Relaxed structures from a DFT study of the ligand transfer Cl* + Zn(C2H5)2 → C2H5* + ZnCl(C2H5), which hands C2H5 to a top Hf atom (originally bonded to 4 O and 3 Cl) on chlorinated monoclinic HfO2(-111), with 9.2 Cl per nm²

They can include metastable forms and reference structures, such as a clean host or a free molecule. Learned potentials proposed many of the starting structures, and made any amorphous part.

A slab (C4Cl24H10Hf36O60Zn), relaxed in r2SCAN+rVV10 with the first 42 atoms held:
135
Lattice="11.8704 0 0 -4.9449 11.0328 0 0 0 30" pbc="T T F"
Cl 4.511 2.11 6
Cl -1.092 5.788 6.001
Cl 5.171 9.465 6
Cl -0.351 2.509 6.469
Cl 5.913 6.187 6.468
Cl 0.31 9.863 6.469
Cl 7.944 3.608 6.684
Cl 2.34 7.286 6.684
Cl -3.265 10.963 6.684
Cl 7.888 0.628 6.99
Cl 2.283 4.305 6.99
Cl -3.322 7.982 6.99
O 10.39 0.469 8.192
Hf 9.594 2.335 8.177
O 4.785 4.146 8.191
Hf 3.989 6.012 8.177
O -0.821 7.824 8.192
Hf -1.616 9.69 8.177
Hf 3.752 2.41 8.281
Hf -1.853 6.087 8.281
Hf 4.413 9.765 8.281
O 4.139 0.48 8.472
O -1.466 4.158 8.473
O 4.799 7.835 8.473
Hf 6.124 0.074 8.667
Hf 0.519 3.752 8.666
Hf 6.784 7.429 8.666
O 1.78 2.051 8.759
O 8.045 5.729 8.76
O 2.44 9.406 8.759
Hf 0.452 0.42 8.874
Hf 6.717 4.098 8.874
Hf 1.112 7.775 8.874
O 5.896 2.092 9.122
O 0.29 5.77 9.121
O 6.556 9.447 9.121
O -0.585 2.196 9.509
O 5.681 5.873 9.509
O 0.076 9.551 9.509
O 8.383 2.891 9.671
O 2.777 6.569 9.671
O -2.828 10.246 9.671
O 3.76 2.92 10.388
O -1.846 6.599 10.389
O 4.419 10.275 10.388
O 6.624 0.19 10.747
O 1.019 3.868 10.747
O 7.284 7.545 10.748
O 0.229 0.289 10.985
O 6.495 3.966 10.985
O 0.89 7.645 10.986
Hf 5.44 2.03 11.28
Hf -0.168 5.711 11.284
Hf 6.098 9.388 11.284
O 4.192 0.41 11.453
O -1.413 4.087 11.451
O 4.852 7.764 11.452
Hf -0.274 2.314 11.622
Hf 5.992 5.993 11.623
Hf 0.388 9.67 11.625
Hf 8.528 3.477 11.667
Hf 2.922 7.155 11.668
Hf -2.683 10.831 11.668
O 9.672 1.692 11.828
O 4.066 5.368 11.829
O -1.538 9.046 11.829
Hf 8.43 0.061 11.983
Hf 2.82 3.741 11.977
Hf -2.781 7.417 11.983
O 1.755 1.819 12.295
O 8.02 5.498 12.295
O 2.415 9.174 12.297
O 7.239 1.908 12.515
O 1.632 5.587 12.517
O -3.972 9.263 12.518
O 4.497 2.843 12.881
O -1.108 6.522 12.884
O 5.158 10.201 12.883
O -0.122 2.904 13.642
O 6.142 6.582 13.644
O 0.536 10.258 13.643
O 8.848 3.587 13.749
O 3.24 7.26 13.751
O -2.367 10.939 13.751
O 7.975 0.001 14.146
O 2.372 3.678 14.138
O -3.235 7.355 14.147
Hf 1.545 1.676 14.411
Hf 7.815 5.356 14.412
Hf 2.208 9.032 14.415
O 0.207 0.056 14.511
O 6.475 3.739 14.496
O 0.868 7.413 14.509
Hf 7.734 2.023 14.569
Hf 2.127 5.699 14.573
Hf -3.479 9.376 14.575
O 9.718 1.623 14.806
O 4.113 5.298 14.813
O -1.493 8.978 14.809
Hf 4.502 3.365 14.966
Hf -1.104 7.047 14.995
Hf 5.16 10.725 14.995
O 3.462 1.628 15.112
Hf -1.352 3.443 15.137
O -2.139 5.306 15.115
Hf 4.912 7.12 15.139
O 4.127 8.984 15.109
Hf -0.693 10.798 15.14
Cl 5.978 1.485 16.252
Cl 0.382 5.144 16.27
Cl 6.645 8.816 16.271
Cl 0.312 2.165 16.607
Cl 6.575 5.832 16.609
Cl 0.98 9.537 16.608
Cl 8.589 3.26 16.808
Cl 2.979 6.946 16.805
Cl -2.622 10.612 16.811
Cl 3.716 3.664 17.264
Cl -1.82 7.344 17.288
Cl 4.439 11.021 17.285
H 4.352 1.181 18.644
H 6.795 2.013 18.925
H 4.951 6.31 19.061
H 5.396 0.018 19.466
C 4.962 1.021 19.538
H 2.621 5.334 19.455
C 6.033 2.106 19.708
Zn 5.36 3.924 19.738
C 4.712 5.735 19.963
C 3.206 5.815 20.243
H 2.855 6.85 20.316
H 4.267 1.007 20.381
H 6.575 1.938 20.646
H 5.267 6.219 20.775
H 2.944 5.322 21.182

A slab (C4Cl24H10Hf36O60Zn), relaxed in r2SCAN+rVV10 with the first 42 atoms held:
135
Lattice="11.8704 0 0 -4.9449 11.0328 0 0 0 30" pbc="T T F"
Cl 4.511 2.11 6
Cl -1.092 5.788 6.001
Cl 5.171 9.465 6
Cl -0.351 2.509 6.469
Cl 5.913 6.187 6.468
Cl 0.31 9.863 6.469
Cl 7.944 3.608 6.684
Cl 2.34 7.286 6.684
Cl -3.265 10.963 6.684
Cl 7.888 0.628 6.99
Cl 2.283 4.305 6.99
Cl -3.322 7.982 6.99
O 10.39 0.469 8.192
Hf 9.594 2.335 8.177
O 4.785 4.146 8.191
Hf 3.989 6.012 8.177
O -0.821 7.824 8.192
Hf -1.616 9.69 8.177
Hf 3.752 2.41 8.281
Hf -1.853 6.087 8.281
Hf 4.413 9.765 8.281
O 4.139 0.48 8.472
O -1.466 4.158 8.473
O 4.799 7.835 8.473
Hf 6.124 0.074 8.667
Hf 0.519 3.752 8.666
Hf 6.784 7.429 8.666
O 1.78 2.051 8.759
O 8.045 5.729 8.76
O 2.44 9.406 8.759
Hf 0.452 0.42 8.874
Hf 6.717 4.098 8.874
Hf 1.112 7.775 8.874
O 5.896 2.092 9.122
O 0.29 5.77 9.121
O 6.556 9.447 9.121
O -0.585 2.196 9.509
O 5.681 5.873 9.509
O 0.076 9.551 9.509
O 8.383 2.891 9.671
O 2.777 6.569 9.671
O -2.828 10.246 9.671
O 3.76 2.922 10.388
O -1.846 6.598 10.388
O 4.421 10.277 10.389
O 6.625 0.191 10.747
O 1.018 3.868 10.747
O 7.284 7.545 10.747
O 0.229 0.289 10.986
O 6.496 3.967 10.986
O 0.889 7.644 10.985
Hf 5.438 2.033 11.284
Hf -0.166 5.709 11.283
Hf 6.1 9.386 11.283
O 4.192 0.41 11.448
O -1.414 4.086 11.451
O 4.853 7.765 11.45
Hf -0.273 2.316 11.623
Hf 5.993 5.993 11.624
Hf 0.387 9.67 11.622
Hf 8.527 3.477 11.668
Hf 2.923 7.155 11.666
Hf -2.682 10.834 11.666
O 9.672 1.69 11.832
O 4.068 5.37 11.83
O -1.538 9.047 11.828
Hf 8.427 0.062 11.98
Hf 2.825 3.74 11.982
Hf -2.78 7.416 11.981
O 1.754 1.822 12.295
O 8.018 5.497 12.299
O 2.416 9.175 12.292
O 7.238 1.908 12.518
O 1.635 5.586 12.513
O -3.971 9.265 12.514
O 4.497 2.844 12.884
O -1.109 6.519 12.882
O 5.156 10.194 12.887
O -0.125 2.905 13.643
O 6.139 6.584 13.646
O 0.54 10.264 13.637
O -2.362 10.945 13.748
O 8.844 3.583 13.753
O 3.243 7.265 13.751
O 7.979 -0.001 14.145
O 2.37 3.68 14.145
O -3.234 7.357 14.145
Hf 1.548 1.68 14.412
Hf 7.811 5.356 14.416
Hf 2.208 9.032 14.408
O 0.209 0.062 14.499
O 6.473 3.735 14.512
O 0.866 7.412 14.498
Hf 7.731 2.021 14.573
Hf 2.125 5.701 14.569
Hf -3.474 9.38 14.565
O 9.715 1.619 14.819
O 4.11 5.302 14.813
O -1.49 8.979 14.802
Hf 4.5 3.371 14.996
Hf -1.106 7.047 14.99
Hf 5.163 10.72 14.982
O 3.465 1.631 15.115
Hf -1.355 3.443 15.138
O -2.143 5.307 15.114
Hf 4.911 7.12 15.145
O 4.119 8.983 15.133
Hf -0.691 10.8 15.134
Cl 5.987 1.464 16.271
Cl 0.376 5.14 16.261
Cl 6.654 8.832 16.25
Cl 0.314 2.165 16.607
Cl 6.581 5.853 16.611
Cl 0.977 9.519 16.59
Cl 8.588 3.262 16.813
Cl 2.958 6.927 16.803
Cl -2.614 10.613 16.808
Cl 3.786 3.665 17.29
Cl -1.812 7.346 17.285
Cl 4.448 11.027 17.298
H 5.254 7.952 18.382
H 1.704 10.872 19.066
H 0.328 8.694 19.278
C 4.994 8.006 19.445
H 4.073 6.022 19.534
Zn 3.421 9.126 19.6
H 5.795 6.014 19.892
H 5.834 8.533 19.915
C 1.824 10.177 19.905
C 4.872 6.59 20.017
C 0.542 9.361 20.117
H -0.338 10 20.247
H 2.005 10.811 20.781
H 0.612 8.731 21.007
H 4.65 6.606 21.087

A slab (C4Cl24H10Hf36O60Zn), relaxed in r2SCAN+rVV10 with the first 42 atoms held:
135
Lattice="11.8704 0 0 -4.9449 11.0328 0 0 0 30" pbc="T T F"
Cl 4.511 2.11 6
Cl -1.092 5.788 6.001
Cl 5.171 9.465 6
Cl -0.351 2.509 6.469
Cl 5.913 6.187 6.468
Cl 0.31 9.863 6.469
Cl 7.944 3.608 6.684
Cl 2.34 7.286 6.684
Cl -3.265 10.963 6.684
Cl 7.888 0.628 6.99
Cl 2.283 4.305 6.99
Cl -3.322 7.982 6.99
O 10.39 0.469 8.192
Hf 9.594 2.335 8.177
O 4.785 4.146 8.191
Hf 3.989 6.012 8.177
O -0.821 7.824 8.192
Hf -1.616 9.69 8.177
Hf 3.752 2.41 8.281
Hf -1.853 6.087 8.281
Hf 4.413 9.765 8.281
O 4.139 0.48 8.472
O -1.466 4.158 8.473
O 4.799 7.835 8.473
Hf 6.124 0.074 8.667
Hf 0.519 3.752 8.666
Hf 6.784 7.429 8.666
O 1.78 2.051 8.759
O 8.045 5.729 8.76
O 2.44 9.406 8.759
Hf 0.452 0.42 8.874
Hf 6.717 4.098 8.874
Hf 1.112 7.775 8.874
O 5.896 2.092 9.122
O 0.29 5.77 9.121
O 6.556 9.447 9.121
O -0.585 2.196 9.509
O 5.681 5.873 9.509
O 0.076 9.551 9.509
O 8.383 2.891 9.671
O 2.777 6.569 9.671
O -2.828 10.246 9.671
O 3.76 2.922 10.388
O -1.845 6.598 10.388
O 4.42 10.276 10.389
O 6.625 0.19 10.748
O 1.019 3.869 10.747
O 7.284 7.545 10.747
O 0.229 0.289 10.985
O 6.495 3.966 10.986
O 0.89 7.644 10.986
Hf 5.438 2.033 11.284
Hf -0.166 5.709 11.284
Hf 6.099 9.386 11.281
O 4.193 0.409 11.449
O -1.414 4.087 11.45
O 4.852 7.765 11.451
Hf -0.273 2.316 11.622
Hf 5.993 5.993 11.624
Hf 0.387 9.67 11.623
Hf 8.528 3.477 11.667
Hf 2.923 7.154 11.668
Hf -2.682 10.834 11.665
O 9.672 1.69 11.83
O 4.067 5.37 11.828
O -1.538 9.047 11.829
Hf 8.427 0.062 11.98
Hf 2.825 3.74 11.983
Hf -2.78 7.416 11.98
O 1.755 1.821 12.293
O 8.02 5.497 12.295
O 2.414 9.175 12.297
O 7.238 1.908 12.518
O 1.634 5.586 12.518
O -3.971 9.265 12.512
O 4.496 2.843 12.885
O -1.107 6.521 12.884
O 5.156 10.196 12.884
O -0.124 2.907 13.64
O 6.141 6.581 13.643
O 0.538 10.262 13.644
O -2.361 10.944 13.748
O 8.844 3.583 13.751
O 3.239 7.264 13.753
O 7.977 0 14.145
O 2.371 3.679 14.147
O -3.233 7.357 14.142
Hf 1.549 1.68 14.409
Hf 7.811 5.355 14.413
Hf 2.206 9.032 14.414
O 0.21 0.063 14.497
O 6.473 3.734 14.511
O 0.867 7.413 14.509
Hf 7.732 2.022 14.572
Hf 2.126 5.7 14.575
Hf -3.475 9.379 14.562
O 9.717 1.62 14.814
O 4.112 5.3 14.809
O -1.492 8.978 14.809
Hf 4.5 3.369 14.997
Hf -1.107 7.046 14.993
Hf 5.163 10.721 14.978
O 3.463 1.628 15.12
Hf -1.353 3.443 15.137
O -2.142 5.306 15.112
Hf 4.912 7.121 15.141
O 4.12 8.985 15.121
Hf -0.693 10.798 15.139
Cl 6.646 8.828 16.238
Cl 5.988 1.465 16.269
Cl 0.377 5.146 16.27
Cl 0.317 2.167 16.598
Cl 6.584 5.851 16.604
Cl 0.971 9.52 16.609
Cl 8.595 3.258 16.815
Cl 2.984 6.932 16.812
Cl -2.629 10.609 16.812
Cl 3.785 3.665 17.29
Cl -1.839 7.343 17.284
Cl 4.449 11.019 17.292
H 5.326 8.23 18.772
H 7.042 7.913 18.961
H 1.823 1.45 19.053
H -0.704 1.728 19.304
C 6.177 8.377 19.449
Zn 6.482 10.287 19.619
C -0.123 1.123 20.01
C 1.342 1.575 20.026
H 1.442 2.632 20.295
H 1.933 1.004 20.747
H 5.72 6.605 20.653
C 5.902 7.676 20.785
H -0.574 1.313 20.992
H 5.026 8.09 21.289
H 6.744 7.777 21.475

A slab (C2Cl23H5Hf36O60), relaxed in r2SCAN+rVV10 with the first 42 atoms held:
126
Lattice="11.8704 0 0 -4.9449 11.0328 0 0 0 30" pbc="T T F"
Cl 4.511 2.11 6
Cl -1.092 5.788 6.001
Cl 5.171 9.465 6
Cl -0.351 2.509 6.469
Cl 5.913 6.187 6.468
Cl 0.31 9.863 6.469
Cl 7.944 3.608 6.684
Cl 2.34 7.286 6.684
Cl -3.265 10.963 6.684
Cl 7.888 0.628 6.99
Cl 2.283 4.305 6.99
Cl -3.322 7.982 6.99
O 10.39 0.469 8.192
Hf 9.594 2.335 8.177
O 4.785 4.146 8.191
Hf 3.989 6.012 8.177
O -0.821 7.824 8.192
Hf -1.616 9.69 8.177
Hf 3.752 2.41 8.281
Hf -1.853 6.087 8.281
Hf 4.413 9.765 8.281
O 4.139 0.48 8.472
O -1.466 4.158 8.473
O 4.799 7.835 8.473
Hf 6.124 0.074 8.667
Hf 0.519 3.752 8.666
Hf 6.784 7.429 8.666
O 1.78 2.051 8.759
O 8.045 5.729 8.76
O 2.44 9.406 8.759
Hf 0.452 0.42 8.874
Hf 6.717 4.098 8.874
Hf 1.112 7.775 8.874
O 5.896 2.092 9.122
O 0.29 5.77 9.121
O 6.556 9.447 9.121
O -0.585 2.196 9.509
O 5.681 5.873 9.509
O 0.076 9.551 9.509
O 8.383 2.891 9.671
O 2.777 6.569 9.671
O -2.828 10.246 9.671
O 3.768 2.918 10.377
O -1.849 6.607 10.385
O 4.422 10.271 10.39
O 6.626 0.192 10.747
O 1.016 3.86 10.737
O 7.28 7.55 10.758
O 0.227 0.285 10.987
O 6.493 3.967 10.992
O 0.891 7.648 10.981
Hf 5.449 2.034 11.29
Hf -0.185 5.714 11.266
Hf 6.103 9.386 11.285
O 4.189 0.414 11.444
O -1.413 4.086 11.454
O 4.861 7.76 11.478
Hf -0.272 2.316 11.62
Hf 0.381 9.672 11.611
Hf 8.525 3.484 11.671
Hf 6.002 5.989 11.666
Hf 2.938 7.162 11.659
Hf -2.681 10.829 11.665
O 9.676 1.692 11.828
O -1.541 9.049 11.827
O 4.057 5.37 11.86
Hf 8.434 0.07 11.975
Hf 2.836 3.721 11.953
Hf -2.783 7.412 11.99
O 1.753 1.814 12.289
O 8.05 5.499 12.272
O 2.416 9.175 12.277
O 7.238 1.912 12.517
O 1.621 5.583 12.462
O -3.974 9.263 12.525
O 4.505 2.856 12.88
O -1.09 6.535 12.884
O 5.148 10.185 12.89
O -0.114 2.918 13.645
O 0.522 10.265 13.634
O 6.122 6.431 13.687
O 8.821 3.583 13.761
O 3.213 7.25 13.781
O -2.364 10.941 13.754
O 7.968 0.006 14.131
O 2.387 3.676 14.106
O -3.235 7.354 14.149
Hf 1.545 1.673 14.404
Hf 7.788 5.351 14.426
Hf 2.055 5.687 14.449
Hf 2.191 9.055 14.37
O 0.201 0.068 14.508
O 0.869 7.417 14.539
Hf 7.716 2.023 14.579
O 6.438 3.717 14.554
Hf -3.482 9.38 14.573
O 9.715 1.616 14.791
O -1.498 8.982 14.826
Hf 4.458 3.412 15.027
Hf -1.117 7.048 15.014
Hf 5.139 10.714 14.99
O 3.471 1.644 15.097
Hf -1.357 3.431 15.144
O -2.103 5.292 15.109
O 3.933 5.353 15.104
Hf -0.694 10.806 15.143
O 4.047 8.991 15.163
Hf 4.863 7.143 15.302
Cl 5.986 1.419 16.273
Cl 0.487 5.208 16.308
Cl 6.642 8.849 16.26
Cl 0.335 2.203 16.603
Cl 6.749 5.858 16.607
Cl 1.022 9.468 16.599
Cl 8.611 3.222 16.822
Cl -2.612 10.634 16.816
H 2.974 6.71 17.238
Cl 9.421 0.013 17.293
Cl -1.828 7.34 17.301
Cl 3.828 3.527 17.363
C 3.961 7.206 17.363
H 3.72 8.27 17.485
H 4.825 5.663 18.654
C 4.572 6.721 18.678
H 5.489 7.278 18.89
H 3.895 6.883 19.521

A slab (C2Cl23H5Hf36O60), relaxed in r2SCAN+rVV10 with the first 42 atoms held:
126
Lattice="11.8704 0 0 -4.9449 11.0328 0 0 0 30" pbc="T T F"
Cl 4.511 2.11 6
Cl -1.092 5.788 6.001
Cl 5.171 9.465 6
Cl -0.351 2.509 6.469
Cl 5.913 6.187 6.468
Cl 0.31 9.863 6.469
Cl 7.944 3.608 6.684
Cl 2.34 7.286 6.684
Cl -3.265 10.963 6.684
Cl 7.888 0.628 6.99
Cl 2.283 4.305 6.99
Cl -3.322 7.982 6.99
O 10.39 0.469 8.192
Hf 9.594 2.335 8.177
O 4.785 4.146 8.191
Hf 3.989 6.012 8.177
O -0.821 7.824 8.192
Hf -1.616 9.69 8.177
Hf 3.752 2.41 8.281
Hf -1.853 6.087 8.281
Hf 4.413 9.765 8.281
O 4.139 0.48 8.472
O -1.466 4.158 8.473
O 4.799 7.835 8.473
Hf 6.124 0.074 8.667
Hf 0.519 3.752 8.666
Hf 6.784 7.429 8.666
O 1.78 2.051 8.759
O 8.045 5.729 8.76
O 2.44 9.406 8.759
Hf 0.452 0.42 8.874
Hf 6.717 4.098 8.874
Hf 1.112 7.775 8.874
O 5.896 2.092 9.122
O 0.29 5.77 9.121
O 6.556 9.447 9.121
O -0.585 2.196 9.509
O 5.681 5.873 9.509
O 0.076 9.551 9.509
O 8.383 2.891 9.671
O 2.777 6.569 9.671
O -2.828 10.246 9.671
O 3.759 2.92 10.391
O -1.842 6.598 10.386
O 4.425 10.278 10.389
O 6.626 0.192 10.745
O 1.02 3.869 10.75
O 7.286 7.549 10.75
O 0.227 0.289 10.986
O 6.495 3.966 10.99
O 0.887 7.644 10.984
Hf 5.441 2.035 11.279
Hf -0.159 5.709 11.283
Hf 6.102 9.382 11.283
O 4.193 0.409 11.446
O -1.414 4.087 11.449
O 4.854 7.763 11.437
Hf -0.274 2.315 11.622
Hf 0.384 9.672 11.619
Hf 8.527 3.479 11.666
Hf 5.983 6.002 11.653
Hf 2.924 7.153 11.66
Hf -2.681 10.838 11.662
O 9.674 1.686 11.831
O 4.065 5.363 11.824
O -1.539 9.047 11.831
Hf 8.429 0.059 11.975
Hf 2.821 3.742 11.986
Hf -2.782 7.415 11.971
O 1.754 1.821 12.294
O 8.017 5.501 12.293
O 2.412 9.177 12.281
O 7.241 1.903 12.515
O 1.642 5.596 12.515
O -3.969 9.271 12.508
O 4.499 2.833 12.887
O -1.107 6.515 12.88
O 5.144 10.164 12.898
O -0.124 2.905 13.64
O 0.537 10.261 13.642
O 8.846 3.584 13.748
O 6.103 6.557 13.681
O 3.276 7.279 13.727
O -2.357 10.948 13.749
O 2.378 3.683 14.149
O -3.232 7.361 14.132
O 3.04 11.024 14.142
Hf 1.544 1.685 14.41
Hf 7.788 5.366 14.402
Hf 2.211 9.027 14.387
O 0.205 0.061 14.501
O 6.481 3.718 14.512
O 0.872 7.423 14.507
Hf 7.741 2.017 14.563
Hf 2.169 5.732 14.578
Hf -3.474 9.382 14.551
O 9.725 1.609 14.808
O 4.136 5.268 14.823
O -1.491 8.975 14.814
Hf 4.51 3.349 14.977
Hf -1.11 7.039 14.972
Hf 5.153 10.707 14.986
O 3.454 1.624 15.139
Hf -1.364 3.445 15.129
O -2.162 5.308 15.122
Hf -0.697 10.796 15.137
O 4.064 8.982 15.232
Hf 4.833 7.11 15.26
Cl 0.371 5.133 16.225
Cl 6.672 8.824 16.235
Cl 5.998 1.443 16.252
Cl 0.326 2.173 16.602
Cl 6.652 5.821 16.619
Cl 1.009 9.522 16.612
C 2.928 6.798 16.691
Cl 8.611 3.225 16.822
H 1.958 7.27 16.834
Cl -2.609 10.6 16.82
H 2.834 5.75 17.004
Cl 9.474 0.017 17.318
Cl 3.882 3.618 17.338
Cl -1.755 7.339 17.296
H 4.949 7.451 17.476
C 3.862 7.467 17.705
H 3.621 8.518 17.85
H 3.843 6.937 18.659

A slab (C2Cl23H5Hf36O60), relaxed in r2SCAN+rVV10 with the first 42 atoms held:
126
Lattice="11.8704 0 0 -4.9449 11.0328 0 0 0 30" pbc="T T F"
Cl 4.511 2.11 6
Cl -1.092 5.788 6.001
Cl 5.171 9.465 6
Cl -0.351 2.509 6.469
Cl 5.913 6.187 6.468
Cl 0.31 9.863 6.469
Cl 7.944 3.608 6.684
Cl 2.34 7.286 6.684
Cl -3.265 10.963 6.684
Cl 7.888 0.628 6.99
Cl 2.283 4.305 6.99
Cl -3.322 7.982 6.99
O 10.39 0.469 8.192
Hf 9.594 2.335 8.177
O 4.785 4.146 8.191
Hf 3.989 6.012 8.177
O -0.821 7.824 8.192
Hf -1.616 9.69 8.177
Hf 3.752 2.41 8.281
Hf -1.853 6.087 8.281
Hf 4.413 9.765 8.281
O 4.139 0.48 8.472
O -1.466 4.158 8.473
O 4.799 7.835 8.473
Hf 6.124 0.074 8.667
Hf 0.519 3.752 8.666
Hf 6.784 7.429 8.666
O 1.78 2.051 8.759
O 8.045 5.729 8.76
O 2.44 9.406 8.759
Hf 0.452 0.42 8.874
Hf 6.717 4.098 8.874
Hf 1.112 7.775 8.874
O 5.896 2.092 9.122
O 0.29 5.77 9.121
O 6.556 9.447 9.121
O -0.585 2.196 9.509
O 5.681 5.873 9.509
O 0.076 9.551 9.509
O 8.383 2.891 9.671
O 2.777 6.569 9.671
O -2.828 10.246 9.671
O 3.759 2.92 10.391
O -1.842 6.598 10.386
O 4.424 10.278 10.39
O 6.626 0.192 10.745
O 1.02 3.869 10.75
O 7.286 7.549 10.75
O 0.227 0.289 10.986
O 6.495 3.966 10.99
O 0.886 7.644 10.984
Hf 5.441 2.035 11.279
Hf -0.159 5.709 11.283
Hf 6.102 9.382 11.283
O 4.193 0.409 11.446
O -1.414 4.087 11.448
O 4.854 7.763 11.437
Hf -0.274 2.315 11.622
Hf 0.384 9.672 11.619
Hf 8.527 3.479 11.665
Hf 5.983 6.002 11.653
Hf 2.924 7.153 11.66
Hf -2.681 10.837 11.662
O 9.674 1.686 11.832
O 4.064 5.363 11.824
O -1.539 9.047 11.831
Hf 8.429 0.059 11.975
Hf 2.821 3.742 11.986
Hf -2.782 7.415 11.972
O 1.754 1.821 12.294
O 8.018 5.501 12.292
O 2.412 9.177 12.281
O 7.241 1.903 12.515
O 1.642 5.596 12.515
O -3.969 9.271 12.508
O 4.499 2.833 12.887
O -1.107 6.516 12.88
O 5.144 10.164 12.898
O -0.124 2.905 13.64
O 0.536 10.261 13.642
O 8.846 3.584 13.748
O 6.103 6.556 13.68
O 3.276 7.28 13.727
O -2.357 10.948 13.749
O 2.379 3.683 14.149
O -3.232 7.361 14.132
O 3.04 11.024 14.143
Hf 1.544 1.685 14.41
Hf 7.789 5.366 14.402
Hf 2.21 9.027 14.388
O 0.205 0.061 14.501
O 6.481 3.718 14.512
O 0.872 7.423 14.507
Hf 7.741 2.017 14.563
Hf 2.17 5.732 14.578
Hf -3.475 9.382 14.551
O 9.725 1.609 14.807
O 4.136 5.268 14.822
O -1.491 8.975 14.814
Hf 4.51 3.349 14.978
Hf -1.11 7.039 14.972
Hf 5.153 10.708 14.986
O 3.453 1.624 15.141
Hf -1.363 3.445 15.129
O -2.162 5.308 15.123
Hf -0.697 10.796 15.138
O 4.063 8.982 15.232
Hf 4.833 7.11 15.26
Cl 0.371 5.132 16.225
Cl 6.671 8.822 16.235
Cl 5.998 1.443 16.252
Cl 0.326 2.173 16.602
Cl 6.654 5.821 16.618
Cl 1.009 9.522 16.612
C 2.928 6.798 16.692
Cl 8.611 3.224 16.821
H 1.959 7.27 16.835
Cl -2.611 10.599 16.82
H 2.833 5.75 17.001
Cl 9.477 0.019 17.318
Cl 3.887 3.622 17.339
Cl -1.753 7.338 17.297
H 4.949 7.434 17.488
C 3.862 7.463 17.71
H 3.628 8.516 17.85
H 3.829 6.937 18.665

A slab (C2Cl23H5Hf36O60), relaxed in r2SCAN+rVV10 with the first 42 atoms held:
126
Lattice="11.8704 0 0 -4.9449 11.0328 0 0 0 30" pbc="T T F"
Cl 4.511 2.11 6
Cl -1.092 5.788 6.001
Cl 5.171 9.465 6
Cl -0.351 2.509 6.469
Cl 5.913 6.187 6.468
Cl 0.31 9.863 6.469
Cl 7.944 3.608 6.684
Cl 2.34 7.286 6.684
Cl -3.265 10.963 6.684
Cl 7.888 0.628 6.99
Cl 2.283 4.305 6.99
Cl -3.322 7.982 6.99
O 10.39 0.469 8.192
Hf 9.594 2.335 8.177
O 4.785 4.146 8.191
Hf 3.989 6.012 8.177
O -0.821 7.824 8.192
Hf -1.616 9.69 8.177
Hf 3.752 2.41 8.281
Hf -1.853 6.087 8.281
Hf 4.413 9.765 8.281
O 4.139 0.48 8.472
O -1.466 4.158 8.473
O 4.799 7.835 8.473
Hf 6.124 0.074 8.667
Hf 0.519 3.752 8.666
Hf 6.784 7.429 8.666
O 1.78 2.051 8.759
O 8.045 5.729 8.76
O 2.44 9.406 8.759
Hf 0.452 0.42 8.874
Hf 6.717 4.098 8.874
Hf 1.112 7.775 8.874
O 5.896 2.092 9.122
O 0.29 5.77 9.121
O 6.556 9.447 9.121
O -0.585 2.196 9.509
O 5.681 5.873 9.509
O 0.076 9.551 9.509
O 8.383 2.891 9.671
O 2.777 6.569 9.671
O -2.828 10.246 9.671
O 3.768 2.922 10.381
O -1.846 6.608 10.378
O 4.424 10.272 10.392
O 6.63 0.191 10.748
O 1.015 3.863 10.738
O 7.278 7.552 10.756
O 0.226 0.288 10.986
O 6.491 3.965 10.992
O 0.891 7.649 10.981
Hf 5.447 2.035 11.293
Hf -0.181 5.712 11.265
Hf 6.103 9.385 11.286
O 4.191 0.415 11.438
O -1.415 4.085 11.45
O 4.86 7.759 11.465
Hf -0.273 2.317 11.621
Hf 0.383 9.673 11.614
Hf 8.525 3.481 11.669
Hf 5.998 5.992 11.665
Hf 2.936 7.162 11.661
Hf -2.68 10.838 11.66
O 9.676 1.685 11.83
O -1.54 9.054 11.828
O 4.061 5.369 11.87
Hf 8.434 0.062 11.979
Hf 2.835 3.724 11.96
Hf -2.782 7.416 11.978
O 1.753 1.824 12.287
O 8.042 5.501 12.262
O 2.416 9.173 12.282
O 7.238 1.904 12.52
O 1.623 5.586 12.468
O -3.97 9.275 12.511
O 4.503 2.849 12.889
O -1.098 6.529 12.872
O 5.138 10.155 12.903
O -0.113 2.919 13.644
O 0.527 10.273 13.631
O 6.114 6.457 13.698
O -2.357 10.965 13.749
O 8.822 3.578 13.755
O 3.224 7.252 13.774
O 2.4 3.696 14.117
O -3.231 7.364 14.131
O 3.033 11.023 14.142
Hf 1.54 1.684 14.406
Hf 7.788 5.355 14.413
Hf 2.193 9.049 14.38
O 0.198 0.076 14.494
Hf 2.058 5.71 14.466
O 0.846 7.428 14.507
Hf 7.72 2.018 14.573
O 6.437 3.723 14.552
Hf -3.478 9.394 14.552
O 9.717 1.603 14.789
O -1.5 8.992 14.815
Hf 4.463 3.417 15.044
Hf -1.132 7.053 14.991
Hf 5.135 10.7 14.999
O 3.456 1.664 15.135
Hf -1.366 3.433 15.139
O -2.124 5.297 15.1
Hf -0.699 10.82 15.134
O 3.925 5.36 15.184
Hf 4.878 7.128 15.325
O 4.023 8.969 15.253
Cl 0.419 5.153 16.244
Cl 6.672 8.854 16.228
Cl 5.999 1.415 16.254
H 2.403 7.114 16.431
Cl 0.334 2.186 16.603
Cl 6.861 5.869 16.601
Cl 0.986 9.497 16.59
Cl 8.628 3.196 16.827
Cl -2.607 10.628 16.814
Cl 9.463 0.013 17.315
Cl -1.75 7.342 17.307
Cl 3.991 3.533 17.427
C 2.854 6.878 17.441
C 4.33 7.169 17.507
H 2.656 5.823 17.618
H 4.513 8.178 17.885
H 2.22 7.488 18.09
H 4.821 6.451 18.16
